Relaxed structures from a DFT study of these cases:
- a regular Si-Si bond with added H near the interface of nitrided SiO2 on Si(001)
- a regular Si-Si bond near the interface of nitrided SiO2 on Si(001)

They can include metastable forms and reference structures, such as a clean host or a free molecule. Learned potentials proposed many of the starting structures, and made any amorphous part.

A periodic cell (H6N9O79Si169, charge -1), relaxed in r2SCAN:
263
Lattice="12.1738 0 0 0 12.1738 0 0.1774 0.0424 29.7856" pbc="T T T"
O 0.742 5.764 0.131
O 4.861 9.85 0.163
O 7.214 2.593 0.296
Si 10.696 11.723 0.339
Si 1.613 0.291 0.376
Si 8.763 3.049 0.557
O 1.292 3.402 0.632
Si 4.031 5.386 0.553
Si 10.77 7.88 0.599
Si 6.359 10.368 0.61
Si 5.781 1.917 0.668
Si 8.489 6.999 0.731
Si 3.416 9.282 0.726
Si 0.074 6.337 1.562
Si 9.791 1.262 1.736
Si 1.411 2.211 1.754
Si 10.947 9.876 1.81
Si 4.853 3.668 1.903
Si 8.609 4.965 1.884
Si 3.755 7.294 1.877
Si 7.349 8.65 1.902
Si 6.103 0.04 2.002
Si 2.421 10.938 1.972
Si 11.642 1.845 3.105
Si 10.557 5.439 3.09
Si 1.837 6.76 3.127
Si 8.025 0.62 3.219
Si 6.735 4.33 3.198
Si 5.557 7.928 3.242
Si 9.168 9.288 3.245
Si 3.079 2.976 3.255
Si 0.596 10.307 3.252
Si 4.241 11.648 3.306
Si 9.855 7.327 4.444
Si 0.035 0.031 4.538
Si 7.373 2.481 4.533
Si 11.055 3.653 4.527
Si 2.429 4.89 4.492
Si 6.148 6.117 4.598
Si 1.251 8.51 4.594
Si 4.897 9.765 4.577
Si 3.701 1.253 4.695
Si 8.581 11.03 4.659
Si 9.201 3.085 5.889
Si 0.661 4.281 5.921
Si 4.272 5.506 5.88
Si 8.025 6.728 5.873
Si 11.595 7.919 5.919
Si 3.082 9.149 5.938
Si 6.728 10.386 5.941
Si 1.837 0.625 5.96
Si 5.577 1.864 5.955
Si 10.427 11.614 5.965
Si 6.133 0.02 7.312
Si 9.798 1.276 7.282
Si 1.264 2.475 7.304
Si 4.923 3.709 7.267
Si 8.603 4.914 7.268
Si 0.046 6.109 7.284
Si 3.687 7.313 7.287
Si 7.37 8.539 7.261
Si 11.022 9.75 7.287
Si 2.467 10.97 7.303
Si 7.981 0.63 8.636
Si 3.105 3.11 8.639
Si 6.755 4.318 8.627
Si 5.535 7.924 8.63
Si 9.18 9.157 8.637
Si 11.6 1.89 8.655
Si 10.409 5.524 8.657
Si 1.863 6.724 8.665
Si 0.661 10.354 8.668
Si 4.29 11.594 8.66
Si 12.172 0.023 9.955
Si 3.731 1.291 9.961
Si 7.384 2.473 9.966
Si 11.042 3.721 10.016
Si 2.5 4.916 10.034
Si 6.148 6.126 10.026
Si 9.786 7.345 10.025
Si 1.254 8.534 10.045
Si 4.887 9.744 9.997
Si 8.565 10.971 10.003
H 2.425 11.218 10.225
Si 1.958 0.359 11.182
Si 5.548 1.873 11.301
Si 9.206 3.097 11.324
Si 6.722 10.342 11.331
Si 10.401 11.577 11.34
Si 0.702 4.249 11.403
Si 4.328 5.537 11.412
Si 7.972 6.723 11.401
Si 11.603 7.927 11.412
Si 3.076 9.139 11.405
Si 9.84 1.265 12.634
Si 1.35 2.322 12.622
Si 6.073 12.184 12.633
Si 4.982 3.674 12.691
Si 8.589 4.872 12.746
Si 12.227 6.078 12.748
Si 7.338 8.555 12.75
Si 3.708 7.354 12.823
Si 11.001 9.781 12.763
Si 2.419 10.904 12.816
Si 7.953 0.665 13.853
Si 11.684 1.815 14.014
Si 3.158 3.036 13.987
Si 6.77 4.253 14.114
Si 10.425 5.411 14.122
Si 1.83 6.721 14.148
Si 9.161 9.185 14.099
Si 4.269 11.558 14.061
Si 5.563 7.974 14.198
Si 0.602 10.346 14.229
Si 8.525 11.137 15.308
Si 3.756 1.241 15.382
Si 7.407 2.362 15.365
Si 2.527 4.824 15.358
Si 9.791 7.284 15.371
Si 12.184 0.059 15.531
Si 11.053 3.553 15.478
Si 6.164 6.047 15.499
Si 1.177 8.505 15.606
Si 4.966 9.88 15.561
Si 5.752 1.288 16.631
Si 1.867 0.92 16.738
Si 9.369 2.416 16.669
Si 0.883 3.863 16.706
Si 4.167 5.813 16.722
Si 7.934 6.969 16.72
Si 6.617 11.228 16.702
Si 10.114 12.185 16.693
Si 3.188 8.884 16.804
Si 11.377 8.058 16.889
O 3.709 7.351 17.046
O 7.263 8.489 17.02
H 10.794 9.427 16.965
O 1.39 2.404 17.296
H 5.588 1.842 18.002
O 0.721 4.886 17.971
O 2.336 12.153 18.009
O 9.022 3.216 18.113
O 4.233 5.159 18.226
N 9.964 11.346 18.249
O 0.421 10.477 18.386
N 7.187 10.801 18.369
Si 7.048 9.097 18.522
N 3.013 9.485 18.452
Si 1.962 10.797 18.816
Si 8.413 6.681 19.015
O 5.576 8.718 19.038
Si 8.477 11.662 19.103
Si 11.194 7.46 19.237
Si 11.202 10.579 19.205
O 8.198 1.09 19.308
O 8.141 8.274 19.42
Si 8.383 2.693 19.508
Si 0.842 5.219 19.544
O 7.145 5.84 19.55
Si 4.076 8.734 19.61
Si 3.81 5.588 19.736
N 9.95 6.199 19.679
O 0.429 6.787 19.739
O 6.908 3.283 19.893
O 3.712 7.191 19.959
O 2.343 4.976 20.089
N 10.974 9.016 20.052
O 11.886 4.34 20.307
O 1.97 11.035 20.417
O 11.344 11.699 20.397
Si 6.546 4.728 20.545
O 8.765 11.144 20.622
Si 10.365 4.795 20.703
O 4.948 4.92 20.687
N 9.396 3.294 20.801
O 4.053 9.62 20.978
Si 10.092 11.668 21.428
Si 2.922 10.578 21.638
Si 10.745 9.01 21.785
O 7.338 4.986 21.942
O 9.83 0.89 22.105
O 9.437 8.181 22.249
Si 9.312 2.395 22.31
O 10.479 5.338 22.251
O 3.48 11.944 22.297
O 10.492 10.489 22.434
O 12.046 8.466 22.589
O 2.17 9.716 22.768
O 7.847 2.236 23.034
O 5.847 0.506 23.085
O 10.38 3.004 23.346
Si 7.05 5.643 23.388
Si 10.987 4.485 23.535
O 5.452 5.534 23.476
O 7.44 7.208 23.545
Si 4.307 0.319 23.556
O 0.422 4.438 23.607
Si 0.952 9.106 23.615
Si 8.75 8.158 23.725
Si 6.989 1.227 23.987
O 2.897 5.242 24.002
O 3.853 1.774 24.15
O 8.395 9.642 24.306
O 7.792 4.773 24.539
O 7.921 0.069 24.572
Si 4.37 5.432 24.64
O 1.437 7.912 24.59
O 0.372 10.27 24.565
Si 1.572 4.641 24.712
H 9.666 7.522 24.665
O 4.152 11.399 24.741
O 10.375 5.032 24.925
O 10.291 11.445 25.086
O 6.184 1.956 25.234
Si 8.737 10.989 25.155
Si 4.626 2.458 25.435
O 1.88 3.295 25.544
O 4.661 4.081 25.488
O 4.508 6.789 25.509
Si 8.973 4.633 25.645
Si 11.665 10.914 25.741
O 1.097 5.653 25.857
O 5.356 9.391 25.89
Si 0.898 7.227 25.955
Si 4.353 10.654 26.145
O 11.501 7.443 26.218
O 9.048 3.133 26.25
Si 5.259 7.864 26.465
O 0.356 12.052 26.489
O 2.972 10.003 26.712
O 8.367 10.758 26.709
O 6.737 7.357 26.793
N 3.769 2.044 26.894
O 8.707 5.644 26.855
O 11.26 9.878 26.907
Si 2.286 2.934 27.074
O 1.695 7.778 27.233
O 9.213 8.191 27.242
Si 10.811 8.398 27.319
O 4.848 11.747 27.25
O 10.793 1.482 27.47
Si 8.144 7.007 27.486
Si 9.39 2.261 27.584
O 1.145 2.024 27.727
Si 2.862 8.741 27.737
Si 12.24 0.842 27.764
N 8.228 1.044 27.849
H 7.262 1.345 27.805
O 4.293 7.962 27.766
Si 4.205 0.848 28.049
O 2.337 4.247 28.046
Si 8.441 11.546 28.124
O 9.535 3.309 28.829
O 11.342 8.079 28.796
O 9.862 11.326 28.897
O 2.941 0.418 28.968
O 5.344 1.484 29.006
O 7.288 10.852 29.022
O 7.932 6.799 29.058
H 5.111 5.625 29.173
O 2.555 9.194 29.241
N 0.21 0.109 29.345
Si 2.091 4.699 29.606

A periodic cell (H6N9O79Si169, charge -1), relaxed in r2SCAN:
263
Lattice="12.1738 0 0 0 12.1738 0 0.1774 0.0424 29.7856" pbc="T T T"
O 0.74 5.758 0.127
O 4.865 9.845 0.165
O 7.215 2.593 0.292
Si 10.696 11.716 0.339
Si 1.615 0.285 0.376
Si 4.032 5.385 0.549
Si 8.764 3.046 0.558
O 1.294 3.396 0.629
Si 10.772 7.877 0.599
Si 6.363 10.362 0.613
Si 5.785 1.914 0.669
Si 8.494 6.995 0.731
Si 3.419 9.278 0.727
Si 0.074 6.331 1.56
Si 9.789 1.256 1.733
Si 1.412 2.206 1.753
Si 10.947 9.871 1.812
Si 4.857 3.669 1.898
Si 8.614 4.963 1.886
Si 3.756 7.289 1.877
Si 7.356 8.643 1.906
Si 6.109 0.036 2.003
Si 2.422 10.934 1.972
Si 11.639 1.837 3.1
Si 10.559 5.441 3.095
Si 1.835 6.752 3.124
Si 8.032 0.609 3.226
Si 3.084 2.975 3.247
Si 6.739 4.324 3.198
Si 5.564 7.915 3.239
Si 9.171 9.283 3.254
Si 0.597 10.301 3.253
Si 4.246 11.641 3.304
Si 12.197 0.024 4.534
Si 7.377 2.474 4.532
Si 11.054 3.645 4.521
Si 2.429 4.883 4.489
Si 9.87 7.331 4.46
Si 6.151 6.106 4.604
Si 1.24 8.496 4.59
Si 4.911 9.755 4.568
Si 3.706 1.254 4.683
Si 8.597 11.027 4.676
Si 1.835 0.628 5.931
Si 9.205 3.078 5.889
Si 0.658 4.275 5.914
Si 4.27 5.491 5.885
Si 8.03 6.727 5.873
Si 3.088 9.127 5.906
Si 6.733 10.38 5.946
Si 5.579 1.856 5.953
Si 11.593 7.953 5.951
Si 10.448 11.581 5.995
Si 2.506 10.97 7.228
Si 6.146 0.022 7.317
Si 9.807 1.265 7.276
Si 1.261 2.466 7.295
Si 4.917 3.689 7.276
Si 8.601 4.909 7.264
Si 12.212 6.104 7.268
Si 3.688 7.305 7.282
Si 7.391 8.539 7.267
Si 11.143 9.789 7.38
Si 7.993 0.63 8.634
Si 3.099 3.061 8.648
Si 6.751 4.311 8.624
Si 1.862 6.681 8.646
Si 5.543 7.914 8.617
Si 9.222 9.17 8.616
Si 4.293 11.571 8.634
Si 11.6 1.893 8.652
Si 10.404 5.528 8.651
Si 0.927 10.423 8.853
H 2.234 10.86 9.838
Si 12.191 0.068 10
Si 3.676 1.219 9.982
Si 7.365 2.464 9.962
Si 11.024 3.721 10.007
Si 2.506 4.888 10.024
Si 6.143 6.12 10.021
Si 9.773 7.348 10.014
Si 4.886 9.727 9.98
Si 8.57 10.963 9.991
Si 1.251 8.444 10.062
Si 5.519 1.851 11.29
Si 9.188 3.096 11.322
Si 6.721 10.338 11.318
Si 10.398 11.579 11.337
Si 1.859 0.598 11.353
Si 0.681 4.285 11.387
Si 4.321 5.542 11.408
Si 7.965 6.722 11.394
Si 11.582 7.911 11.412
Si 3.071 9.121 11.382
Si 9.828 1.265 12.63
Si 6.075 12.179 12.626
Si 1.319 2.44 12.715
Si 4.982 3.674 12.676
Si 8.585 4.875 12.744
Si 7.335 8.555 12.742
Si 2.413 10.936 12.738
Si 12.214 6.087 12.764
Si 3.714 7.364 12.828
Si 10.998 9.781 12.753
Si 7.947 0.665 13.855
Si 11.648 1.82 14.04
Si 3.185 3.063 14.022
Si 4.258 11.556 14.032
Si 6.767 4.252 14.109
Si 10.414 5.412 14.131
Si 1.831 6.732 14.146
Si 9.159 9.187 14.091
Si 5.567 7.974 14.2
Si 0.612 10.357 14.194
Si 8.522 11.134 15.304
Si 3.753 1.229 15.376
Si 7.4 2.363 15.364
Si 2.523 4.845 15.375
Si 9.788 7.292 15.372
Si 12.183 0.053 15.527
Si 11.039 3.566 15.496
Si 6.164 6.046 15.499
Si 4.957 9.885 15.548
Si 1.183 8.523 15.595
Si 5.747 1.283 16.628
Si 1.862 0.92 16.735
Si 9.359 2.413 16.673
Si 0.878 3.868 16.711
Si 4.17 5.824 16.731
Si 7.933 6.971 16.72
Si 6.614 11.226 16.696
Si 10.109 12.18 16.691
Si 3.188 8.892 16.803
Si 11.38 8.069 16.882
O 3.714 7.362 17.049
O 7.253 8.487 17.02
H 10.797 9.438 16.958
O 1.389 2.405 17.289
H 5.572 1.836 17.998
O 0.72 4.885 17.979
O 2.331 12.157 18.008
O 9.015 3.215 18.114
O 4.235 5.169 18.233
N 9.959 11.345 18.247
O 0.418 10.48 18.384
N 7.182 10.802 18.364
Si 7.044 9.098 18.522
N 3.011 9.492 18.451
Si 1.958 10.801 18.817
Si 8.414 6.684 19.016
O 5.573 8.719 19.04
Si 8.472 11.662 19.101
Si 11.196 7.464 19.235
Si 11.199 10.581 19.205
O 8.193 1.09 19.307
O 8.139 8.277 19.418
Si 8.379 2.694 19.512
O 7.147 5.84 19.55
Si 0.842 5.223 19.551
Si 4.073 8.74 19.612
Si 3.81 5.595 19.743
N 9.951 6.202 19.677
O 0.43 6.791 19.738
O 6.904 3.285 19.896
O 3.707 7.197 19.963
O 2.343 4.98 20.094
N 10.972 9.018 20.05
O 11.886 4.344 20.313
O 1.966 11.04 20.417
O 11.339 11.702 20.394
Si 6.547 4.732 20.548
O 8.761 11.144 20.619
Si 10.363 4.798 20.705
O 4.949 4.929 20.691
N 9.394 3.296 20.801
O 4.052 9.628 20.977
Si 10.088 11.669 21.426
Si 2.919 10.583 21.639
Si 10.743 9.011 21.785
O 7.342 4.989 21.943
O 9.825 0.891 22.101
O 9.435 8.181 22.247
Si 9.31 2.397 22.312
O 10.477 5.34 22.254
O 3.476 11.949 22.298
O 10.49 10.49 22.431
O 12.046 8.467 22.585
O 2.168 9.716 22.765
O 7.846 2.237 23.035
O 5.846 0.508 23.083
O 10.382 3.004 23.343
Si 7.052 5.641 23.391
Si 10.988 4.485 23.537
O 5.455 5.529 23.477
O 7.441 7.207 23.547
Si 4.307 0.321 23.558
O 0.423 4.439 23.606
Si 0.95 9.107 23.614
Si 8.751 8.158 23.725
Si 6.988 1.227 23.988
O 2.9 5.237 24
O 3.853 1.775 24.152
O 8.396 9.642 24.304
O 7.795 4.77 24.539
O 7.921 0.068 24.568
Si 4.372 5.43 24.64
O 1.434 7.911 24.588
O 0.369 10.272 24.56
Si 1.574 4.639 24.712
H 9.671 7.523 24.662
O 4.154 11.397 24.739
O 10.377 5.029 24.927
O 10.291 11.447 25.084
O 6.184 1.956 25.235
Si 8.736 10.989 25.155
Si 4.626 2.457 25.438
O 1.88 3.292 25.542
O 4.662 4.08 25.49
O 4.508 6.79 25.505
Si 8.975 4.629 25.648
Si 11.664 10.913 25.739
O 1.101 5.653 25.855
O 5.358 9.39 25.887
Si 0.899 7.226 25.955
Si 4.355 10.653 26.144
O 11.501 7.438 26.218
O 9.049 3.129 26.251
Si 5.26 7.863 26.463
O 0.357 12.048 26.489
O 2.974 10.001 26.71
O 8.366 10.756 26.708
O 6.738 7.354 26.79
N 3.77 2.042 26.895
O 8.707 5.641 26.857
O 11.259 9.874 26.9
Si 2.286 2.931 27.074
O 1.697 7.778 27.231
O 9.214 8.188 27.239
O 4.85 11.746 27.248
Si 10.811 8.395 27.319
O 10.794 1.477 27.468
Si 8.144 7.005 27.486
Si 9.392 2.256 27.586
O 1.146 2.02 27.725
Si 2.864 8.74 27.736
Si 12.241 0.838 27.765
H 7.263 1.341 27.817
O 4.295 7.96 27.763
N 8.229 1.039 27.852
O 2.336 4.245 28.043
Si 4.206 0.845 28.05
Si 8.442 11.541 28.126
O 9.538 3.306 28.829
O 11.343 8.08 28.795
O 9.865 11.319 28.893
O 2.941 0.414 28.966
O 5.346 1.478 29.007
O 7.292 10.845 29.023
O 7.931 6.799 29.058
H 5.107 5.627 29.165
O 2.559 9.191 29.241
N 0.211 0.104 29.345
Si 2.091 4.695 29.605

A periodic cell (H6N9O79Si169, charge +1), relaxed in HSE06:
263
Lattice="12.1738 0 0 0 12.1738 0 0.1774 0.0424 29.7856" pbc="T T T"
O 0.733 5.762 0.148
O 4.876 9.845 0.185
O 7.214 2.596 0.34
Si 10.703 11.735 0.334
Si 1.612 0.301 0.366
Si 8.762 3.051 0.566
Si 4.016 5.385 0.562
Si 10.762 7.889 0.606
Si 6.369 10.37 0.618
Si 5.779 1.917 0.671
O 1.281 3.418 0.673
Si 8.491 6.998 0.741
Si 3.425 9.284 0.717
Si 0.07 6.348 1.562
Si 9.792 1.263 1.742
Si 1.409 2.208 1.76
Si 10.941 9.886 1.813
Si 4.847 3.668 1.903
Si 8.609 4.967 1.894
Si 3.756 7.299 1.876
Si 7.349 8.648 1.912
Si 6.101 0.04 2.01
Si 2.42 10.942 1.96
Si 11.639 1.846 3.106
Si 10.557 5.452 3.09
Si 1.839 6.773 3.118
Si 8.027 0.618 3.22
Si 6.726 4.334 3.19
Si 5.555 7.922 3.245
Si 9.167 9.292 3.248
Si 0.598 10.305 3.241
Si 3.079 2.97 3.258
Si 4.236 11.644 3.301
Si 9.854 7.334 4.444
Si 0.035 0.028 4.522
Si 7.356 2.482 4.514
Si 11.052 3.658 4.513
Si 2.441 4.903 4.466
Si 6.145 6.11 4.6
Si 1.253 8.515 4.587
Si 4.898 9.764 4.569
Si 3.701 1.246 4.695
Si 8.576 11.03 4.665
Si 1.83 0.612 5.949
Si 9.178 3.114 5.853
Si 0.665 4.318 5.879
Si 4.269 5.492 5.88
Si 8.023 6.732 5.863
Si 11.6 7.927 5.914
Si 3.089 9.134 5.927
Si 6.722 10.38 5.941
Si 5.573 1.862 5.953
Si 10.439 11.613 5.954
Si 9.736 1.28 7.223
Si 1.312 2.514 7.234
Si 6.142 0.022 7.306
Si 4.917 3.693 7.274
Si 8.589 4.92 7.259
Si 0.048 6.114 7.276
Si 3.696 7.303 7.277
Si 7.369 8.534 7.253
Si 11.007 9.751 7.29
Si 2.487 10.959 7.289
Si 11.515 2.185 8.429
Si 7.976 0.635 8.648
Si 6.748 4.319 8.622
Si 10.393 5.556 8.635
Si 1.883 6.68 8.646
Si 5.54 7.908 8.619
Si 9.174 9.15 8.635
Si 0.703 10.241 8.636
Si 4.312 11.566 8.646
Si 3.104 3.068 8.656
H 11.918 0.888 9.257
Si 3.699 1.219 9.981
Si 7.359 2.475 9.961
Si 11.005 3.783 10.041
Si 2.52 4.892 10.032
Si 6.151 6.121 10.025
Si 9.778 7.35 10.029
Si 4.908 9.723 9.99
Si 8.57 10.963 9.99
Si 1.281 8.456 10.057
Si 0.169 11.867 10.212
Si 5.532 1.849 11.302
Si 9.179 3.086 11.326
Si 6.733 10.336 11.335
Si 1.943 0.595 11.424
Si 0.7 4.284 11.388
Si 4.335 5.536 11.412
Si 7.971 6.713 11.403
Si 11.601 7.911 11.413
Si 3.101 9.108 11.399
Si 10.374 11.519 11.397
Si 9.849 1.262 12.627
Si 6.088 12.175 12.632
Si 1.308 2.439 12.728
Si 4.991 3.669 12.683
Si 7.343 8.544 12.749
Si 8.589 4.867 12.752
Si 12.219 6.08 12.769
Si 3.719 7.345 12.839
Si 10.998 9.732 12.8
Si 2.451 10.903 12.782
Si 7.966 0.651 13.849
Si 11.653 1.802 14.049
Si 3.196 3.046 14.02
Si 6.775 4.241 14.117
Si 10.418 5.404 14.134
Si 9.151 9.156 14.121
Si 4.295 11.542 14.055
Si 1.831 6.726 14.152
Si 5.575 7.968 14.204
Si 0.619 10.34 14.209
Si 8.537 11.124 15.301
Si 3.762 1.215 15.38
Si 7.417 2.346 15.355
Si 2.526 4.831 15.366
Si 9.789 7.271 15.393
Si 12.194 0.04 15.532
Si 11.047 3.552 15.492
Si 6.172 6.039 15.499
Si 1.185 8.511 15.609
Si 4.976 9.868 15.564
Si 5.764 1.267 16.615
Si 1.872 0.904 16.741
Si 9.37 2.395 16.672
Si 0.885 3.853 16.708
Si 4.174 5.812 16.722
Si 7.929 6.964 16.74
Si 6.633 11.213 16.692
Si 10.12 12.168 16.691
Si 3.194 8.884 16.813
Si 11.377 8.076 16.89
H 10.795 9.448 16.917
O 3.714 7.35 17.003
O 7.247 8.479 17.016
O 1.396 2.39 17.268
H 5.59 1.835 17.977
O 0.727 4.874 17.96
O 2.336 12.134 17.996
O 9.029 3.201 18.097
O 4.229 5.161 18.214
N 9.972 11.338 18.233
N 7.201 10.797 18.345
N 3.013 9.477 18.449
O 0.423 10.463 18.381
Si 7.044 9.096 18.52
Si 1.96 10.786 18.823
Si 8.412 6.681 19.033
O 5.569 8.743 19.031
Si 8.486 11.664 19.09
Si 11.19 7.463 19.243
Si 11.205 10.571 19.205
O 8.205 1.09 19.269
O 8.132 8.272 19.412
Si 8.388 2.691 19.502
Si 0.841 5.219 19.535
O 7.155 5.827 19.556
Si 4.076 8.734 19.619
Si 3.814 5.583 19.732
N 9.955 6.203 19.67
O 0.429 6.786 19.706
O 6.913 3.278 19.874
O 3.726 7.185 19.939
N 10.967 9.015 20.047
O 2.343 4.98 20.07
O 11.883 4.34 20.283
O 1.977 11.031 20.414
O 11.348 11.699 20.378
Si 6.549 4.715 20.547
O 8.774 11.152 20.601
Si 10.369 4.793 20.7
O 4.95 4.907 20.666
N 9.394 3.299 20.789
O 4.042 9.611 20.982
Si 10.099 11.678 21.412
Si 2.918 10.575 21.648
Si 10.737 9.021 21.787
O 7.324 4.971 21.946
O 9.839 0.904 22.069
O 10.493 5.331 22.24
O 9.43 8.199 22.249
Si 9.312 2.398 22.305
O 3.477 11.937 22.302
O 10.489 10.503 22.418
O 12.042 8.482 22.579
O 2.16 9.713 22.769
O 7.852 2.224 23.024
O 5.838 0.514 23.074
O 10.38 3.006 23.334
Si 7.038 5.645 23.387
Si 10.984 4.484 23.537
O 5.441 5.548 23.468
O 7.441 7.205 23.528
Si 4.306 0.317 23.559
O 0.415 4.442 23.627
Si 0.937 9.117 23.617
Si 8.737 8.167 23.723
Si 6.981 1.227 23.978
O 2.89 5.254 24.009
O 3.844 1.763 24.158
O 8.376 9.645 24.311
O 7.774 4.78 24.542
O 7.904 0.068 24.571
Si 4.367 5.437 24.636
O 1.399 7.924 24.599
O 0.357 10.287 24.555
Si 1.571 4.652 24.723
H 9.657 7.536 24.663
O 4.168 11.395 24.743
O 10.351 5.034 24.911
O 10.271 11.441 25.086
O 6.178 1.959 25.221
Si 8.717 10.992 25.157
Si 4.624 2.461 25.427
O 4.658 4.081 25.472
O 4.519 6.785 25.514
O 1.884 3.309 25.556
Si 8.957 4.641 25.644
Si 11.646 10.914 25.735
O 1.104 5.665 25.868
O 5.35 9.389 25.909
Si 0.881 7.233 25.965
Si 4.354 10.656 26.149
O 11.484 7.421 26.247
O 9.043 3.15 26.266
Si 5.25 7.863 26.476
O 0.326 12.049 26.497
O 2.973 10.013 26.718
O 8.355 10.775 26.717
O 6.721 7.364 26.835
N 3.778 2.058 26.9
O 8.691 5.651 26.854
O 11.248 9.867 26.891
Si 2.29 2.936 27.077
O 1.673 7.804 27.238
O 9.202 8.191 27.262
Si 10.798 8.398 27.325
O 4.838 11.754 27.256
O 10.8 1.514 27.493
Si 8.135 7.006 27.498
Si 9.392 2.279 27.592
O 1.16 2.011 27.725
Si 2.853 8.75 27.731
Si 12.237 0.851 27.76
H 7.271 1.349 27.764
O 4.271 7.955 27.766
N 8.234 1.059 27.863
Si 4.207 0.859 28.048
O 2.328 4.233 28.073
Si 8.445 11.561 28.128
O 9.529 3.318 28.848
O 11.322 8.108 28.813
O 9.866 11.347 28.904
O 2.952 0.438 28.986
O 5.344 1.486 29.017
O 7.944 6.788 29.075
O 7.312 10.866 29.051
H 5.103 5.629 29.192
O 2.564 9.201 29.243
N 0.211 0.122 29.35
Si 2.076 4.696 29.618
